Relaxed surfaces of CuMn4 (I4/mmm)

Miller indices refer to the conventional cell with roughly a = 3.1 Å, c = 14.0 Å. A slab's termination, or an adsorbate's site, needn't be the most stable one. Unless it was free, the lattice is the bulk crystal's, which may come from another functional.

A (001) slab (2 Cu and 8 Mn atoms, net moment 0.8 μB), relaxed in r2SCAN with the first 4 atoms held:
10
Lattice="3.1626 0 0 0 3.1626 0 0 0 26.91" pbc="T T F"
Mn 1.581 1.581 11.377
Mn 0 0 12.793
Cu 1.581 1.581 14.117
Mn 0 0 15.44
Cu 0 0 7.166
Mn 1.581 1.581 8.385
Mn 0 0 9.9
Mn 1.581 1.581 16.845
Mn 0 0 18.383
Mn 1.581 1.581 19.809

A (110) slab (5 Cu and 20 Mn atoms), relaxed in r2SCAN:
25
Lattice="4.4727 0 0 -2.2363 6.9767 0 0 0 23.2253" pbc="T T F"
Mn 2.236 1.312 7.13
Mn 0 5.665 7.13
Cu 0 0 7.202
Mn 0 2.719 7.218
Mn 2.236 4.257 7.219
Mn 2.236 2.729 9.349
Mn 0 4.247 9.348
Cu 2.236 0 9.38
Mn 0 1.319 9.385
Mn 2.236 5.658 9.386
Cu 0 0 11.613
Mn 2.236 1.329 11.613
Mn 0 2.747 11.613
Mn 2.236 4.23 11.613
Mn 0 5.648 11.613
Cu 2.236 0 13.845
Mn 0 1.319 13.84
Mn 2.236 5.658 13.84
Mn 2.236 2.729 13.877
Mn 0 4.247 13.877
Cu 0 0 16.023
Mn 0 2.719 16.008
Mn 2.236 4.257 16.007
Mn 2.236 1.312 16.095
Mn 0 5.665 16.095

A (105) slab (6 Cu and 24 Mn atoms), relaxed in r2SCAN:
30
Lattice="3.1626 0 0 -1.5813 10.5446 0 0 0 24.8506" pbc="T T F"
Mn 0 9.911 7.062
Mn 0 1.575 7.195
Mn 0 5.927 7.158
Mn 1.581 3.78 7.262
Cu 1.581 7.934 7.307
Cu 1.581 5.716 9.235
Mn 0 7.782 9.247
Mn 1.581 9.942 9.241
Mn 1.581 1.555 9.333
Mn 0 3.658 9.321
Mn 0 5.478 11.297
Mn 1.581 7.602 11.349
Mn 0 1.362 11.443
Cu 1.581 3.423 11.365
Mn 0 9.784 11.433
Mn 0 3.127 13.407
Mn 1.581 5.25 13.418
Cu 1.581 1.066 13.486
Mn 0 7.431 13.501
Mn 1.581 9.555 13.554
Mn 0 0.832 15.529
Mn 1.581 2.934 15.518
Mn 0 5.092 15.61
Mn 1.581 7.252 15.603
Cu 0 9.317 15.616
Cu 0 7.099 17.543
Mn 1.581 0.708 17.587
Mn 0 2.914 17.657
Mn 1.581 9.105 17.693
Mn 1.581 5.122 17.789

A (107) slab (14 Cu and 56 Mn atoms), relaxed in r2SCAN:
70
Lattice="3.1626 0 0 0 26.1689 0 0 0 26.0843" pbc="T T F"
Cu 0 25.646 7.34
Mn 1.581 1.538 7.402
Mn 0 14.797 7.367
Mn 1.581 16.961 7.704
Mn 0 3.769 7.831
Mn 0 19.172 8.098
Mn 1.581 5.997 8.214
Mn 1.581 21.371 8.349
Mn 0 8.183 8.444
Cu 0 23.426 8.748
Cu 1.581 10.193 8.905
Mn 0 12.247 8.986
Mn 1.581 25.38 9.217
Mn 1.581 14.406 9.399
Mn 0 1.35 9.573
Mn 0 16.598 9.806
Mn 1.581 3.48 9.95
Mn 1.581 18.705 10.109
Mn 0 5.575 10.238
Cu 0 20.783 10.335
Cu 1.581 7.647 10.448
Mn 1.581 22.845 10.687
Mn 0 9.712 10.784
Mn 1.581 11.849 11.129
Mn 0 24.946 11.275
Mn 0 13.964 11.569
Mn 1.581 0.893 11.7
Mn 1.581 16.064 11.856
Mn 0 2.989 12.015
Cu 0 18.122 12.085
Cu 1.581 5.036 12.235
Mn 1.581 20.181 12.322
Mn 0 7.081 12.45
Mn 0 22.281 12.745
Mn 1.581 9.178 12.84
Mn 0 11.347 13.243
Mn 1.581 24.413 13.339
Mn 1.581 13.443 13.634
Mn 0 0.343 13.762
Cu 0 15.488 13.848
Cu 1.581 2.403 13.999
Mn 1.581 17.536 14.069
Mn 0 4.461 14.228
Mn 0 19.632 14.384
Mn 1.581 6.561 14.514
Mn 1.581 21.747 14.809
Mn 0 8.676 14.953
Mn 1.581 10.813 15.3
Mn 0 23.848 15.397
Cu 0 12.878 15.636
Cu 1.581 25.91 15.749
Mn 1.581 14.95 15.845
Mn 0 1.82 15.975
Mn 0 17.045 16.134
Mn 1.581 3.926 16.278
Mn 1.581 19.175 16.511
Mn 0 6.118 16.684
Mn 0 21.313 16.867
Mn 1.581 8.277 17.096
Cu 0 10.332 17.178
Cu 1.581 23.267 17.336
Mn 1.581 12.341 17.64
Mn 0 25.322 17.735
Mn 0 14.528 17.87
Mn 1.581 1.352 17.986
Mn 1.581 16.755 18.253
Mn 0 3.563 18.38
Mn 1.581 5.728 18.715
Mn 0 18.986 18.683
Cu 1.581 21.047 18.744

A (103) slab (5 Cu and 20 Mn atoms), relaxed in r2SCAN:
25
Lattice="3.1626 0 0 -1.5813 8.4368 0 0 0 26.8909" pbc="T T F"
Mn 0 2.051 7.266
Mn 0 8.342 7.629
Cu 1.581 6.515 8.375
Mn 0 4.537 8.757
Mn 1.581 2.533 9.288
Mn 0 0.435 9.782
Mn 0 6.805 10.299
Cu 1.581 4.834 10.817
Mn 0 2.87 11.397
Mn 1.581 0.833 11.916
Mn 1.581 7.148 12.37
Mn 0 5.08 12.867
Cu 1.581 3.102 13.446
Mn 0 1.124 14.025
Mn 0 7.493 14.52
Mn 1.581 5.371 14.976
Mn 0 3.333 15.495
Cu 1.581 1.369 16.075
Mn 1.581 7.835 16.591
Mn 0 5.769 17.11
Mn 1.581 3.671 17.604
Mn 0 1.667 18.135
Cu 0 8.126 18.515
Mn 1.581 6.3 19.263
Mn 0 4.153 19.625

A (1 1 10) slab (9 Cu and 36 Mn atoms), relaxed in r2SCAN:
45
Lattice="4.4727 0 0 0 13.1796 0 0 0 23.8726" pbc="T T F"
Mn 0 11.732 7.1
Mn 0 1.237 7.215
Mn 0 3.919 7.327
Mn 0 6.609 7.323
Cu 0 9.172 7.376
Mn 2.236 10.074 8.179
Mn 2.236 4.916 8.308
Cu 2.236 7.529 8.261
Mn 2.236 12.736 8.264
Mn 2.236 2.245 8.38
Mn 0 8.069 9.544
Mn 0 10.765 9.534
Mn 0 0.272 9.622
Mn 0 2.897 9.648
Cu 0 5.468 9.604
Mn 2.236 6.295 10.642
Cu 2.236 3.713 10.699
Mn 2.236 8.943 10.699
Mn 2.236 1.09 10.799
Mn 2.236 11.62 10.781
Cu 0 1.797 11.936
Mn 0 4.379 11.89
Mn 0 7.031 11.909
Mn 0 9.743 11.963
Mn 0 12.394 11.983
Mn 2.236 2.501 13.075
Mn 2.236 5.15 13.093
Mn 2.236 7.827 13.175
Mn 2.236 10.476 13.231
Cu 2.236 13.057 13.175
Mn 0 0.696 14.224
Mn 0 3.321 14.251
Mn 0 6.008 14.338
Mn 0 8.703 14.328
Cu 0 11.305 14.268
Mn 2.236 1.345 15.494
Mn 2.236 4.035 15.61
Cu 2.236 9.241 15.613
Mn 2.236 11.854 15.566
Mn 2.236 6.696 15.693
Cu 0 7.6 16.496
Mn 0 10.162 16.549
Mn 0 12.852 16.544
Mn 0 2.354 16.657
Mn 0 5.039 16.772
